Relaxed surfaces of V2P (Pnma)

Miller indices refer to the conventional cell with roughly a = 6.2 Å, b = 3.3 Å, c = 7.5 Å. A slab's termination, or an adsorbate's site, needn't be the most stable one. Unless it was free, the lattice is the bulk crystal's, which may come from another functional.

A (210) slab (20 P and 40 V atoms), relaxed in r2SCAN:
60
Lattice="7.5265 0 0 0 8.9529 0 0 0 24.6209" pbc="T T F"
P 6.601 2.498 7.255
P 4.689 6.975 7.255
V 6.145 0.105 7.733
V 5.145 4.581 7.733
V 4.319 2.09 7.894
V 6.971 6.567 7.894
V 0.425 4.3 8.003
V 3.338 8.776 8.003
P 2.712 3.739 8.06
P 1.051 8.215 8.06
V 1.239 1.682 8.328
V 2.525 6.159 8.328
P 4.814 0.428 9.624
P 6.475 4.904 9.624
V 6.243 2.471 9.757
V 5.047 6.948 9.757
V 4.185 4.41 9.962
V 7.105 8.887 9.962
V 3.301 2.125 10.07
V 0.463 6.602 10.07
V 1.265 4.057 10.401
V 2.498 8.534 10.401
P 1.052 1.63 10.635
P 2.711 6.106 10.635
P 4.8 2.824 11.762
P 6.49 7.3 11.762
V 5.036 0.409 11.967
V 6.254 4.886 11.967
V 7.07 2.357 12.257
V 4.22 6.834 12.257
V 0.456 0.022 12.364
V 3.307 4.499 12.364
V 2.491 1.97 12.653
V 1.272 6.447 12.653
P 1.037 4.032 12.859
P 2.727 8.508 12.859
P 6.474 0.749 13.986
P 4.815 5.226 13.986
V 5.028 2.799 14.22
V 6.262 7.275 14.22
V 4.226 0.254 14.551
V 7.064 4.731 14.551
V 0.421 2.446 14.659
V 3.342 6.922 14.659
V 2.48 4.385 14.864
V 1.283 8.861 14.864
P 2.712 1.952 14.997
P 1.051 6.428 14.997
V 6.288 0.697 16.293
V 5.002 5.174 16.293
V 4.188 2.556 16.617
P 6.476 3.117 16.561
V 7.102 7.032 16.617
P 4.814 7.593 16.561
V 3.208 0.289 16.727
V 0.556 4.765 16.727
V 1.381 2.275 16.888
V 2.382 6.751 16.888
P 2.837 4.358 17.366
P 0.926 8.834 17.366

A (112) slab (20 P and 40 V atoms), relaxed in r2SCAN:
60
Lattice="6.9427 0 0 3.0682 9.4783 0 0 0 25.0036" pbc="T T F"
P 7 8.219 7.198
P 2.977 6.087 7.394
V 5.356 0.554 7.488
P 4.65 2.647 7.921
V 2.566 3.812 7.948
V 4.784 7.728 7.909
V 4.944 4.915 8.051
P 0.613 0.47 8.246
V 7.022 2.897 8.165
V 7.496 5.939 8.204
V 2.955 0.963 8.373
V 9.167 8.032 8.54
P 5.612 6.505 9.639
V 6.942 8.435 9.61
P 8.285 4.345 9.775
V 5.605 1.085 9.979
V 3.267 6.009 9.95
V 3.485 3.189 10.088
V 1.135 2.038 10.155
V 5.881 4.158 10.303
V 4.437 8.736 10.472
P 3.278 0.935 10.751
P 9.044 8.246 10.841
V 7.691 6.333 10.869
P 4.025 4.741 11.83
V 5.399 6.639 11.919
P 6.751 2.594 12.002
V 1.692 4.226 12.19
V 7.142 8.833 12.426
V 6.597 0.345 12.455
V 1.88 1.406 12.549
V 4.403 2.396 12.578
V 2.91 7.003 12.814
P 4.794 8.635 13.002
V 6.146 4.59 13.085
P 7.52 6.488 13.174
V 3.854 4.896 14.135
P 2.501 2.983 14.162
P 5.199 0.815 14.253
V 7.108 2.493 14.532
V 5.664 7.071 14.701
V 3.467 9.191 14.848
V 8.06 8.04 14.916
V 2.872 0.666 15.024
V 8.278 5.22 15.053
P 3.26 6.884 15.229
V 4.603 2.794 15.394
P 5.933 4.724 15.364
V 2.378 3.197 16.464
V 5.522 0.788 16.63
P 0.921 1.281 16.758
V 4.049 5.29 16.799
V 4.523 8.332 16.838
V 6.601 6.314 16.952
V 6.761 3.501 17.095
V 8.979 7.417 17.056
P 6.895 8.582 17.083
V 3.12 1.197 17.516
P 8.568 5.142 17.61
P 4.545 3.01 17.805

A (101) slab (12 P and 24 V atoms), relaxed in r2SCAN:
36
Lattice="3.2636 0 0 0 9.7056 0 0 0 27.7796" pbc="T T F"
P 0.816 0.758 7.194
V 2.448 2.534 7.696
V 2.448 5.773 8.145
V 0.816 8.012 8.052
P 0.816 4.091 8.486
V 2.448 0.049 8.807
V 0.816 1.88 9.495
P 2.448 7.602 9.731
V 0.816 5.984 10.008
V 2.448 3.747 10.486
P 2.448 1.112 10.997
V 0.816 8.92 10.969
P 0.816 4.704 12.007
V 2.448 6.623 12.125
V 0.816 2.105 12.512
V 2.448 9.511 12.963
P 0.816 7.903 13.386
V 2.448 3.983 13.516
V 0.816 5.722 14.264
P 2.448 1.802 14.394
V 0.816 0.195 14.816
V 2.448 7.6 15.268
V 0.816 3.083 15.654
P 2.448 5.002 15.772
V 2.448 0.786 16.811
P 0.816 8.593 16.783
V 0.816 5.959 17.294
V 2.448 3.722 17.771
P 0.816 2.104 18.048
V 2.448 7.825 18.284
V 0.816 9.656 18.972
P 2.448 5.615 19.294
V 0.816 3.932 19.634
V 2.448 1.693 19.728
V 0.816 7.171 20.084
P 2.448 8.948 20.586

A (001) slab (8 P and 16 V atoms), relaxed in r2SCAN:
24
Lattice="3.2636 0 0 0 6.1279 0 0 0 28.3784" pbc="T T F"
P 0.816 1.454 7.413
V 2.448 5.883 7.657
V 0.816 3.915 8.083
V 2.448 2.226 8.96
P 2.448 4.561 9.638
V 0.816 0.275 9.798
V 0.816 3.327 11.058
P 2.448 1.535 11.22
V 2.448 5.291 11.874
V 0.816 0.866 12.743
P 0.816 4.612 13.377
V 2.448 2.821 13.555
V 2.448 5.885 14.823
P 0.816 1.548 15.002
V 0.816 3.93 15.636
V 2.448 2.227 16.505
P 2.448 4.599 17.158
V 0.816 0.264 17.32
V 0.816 3.338 18.581
P 2.448 1.497 18.74
V 2.448 5.29 19.418
V 0.816 0.851 20.295
V 2.448 2.819 20.721
P 0.816 4.518 20.966
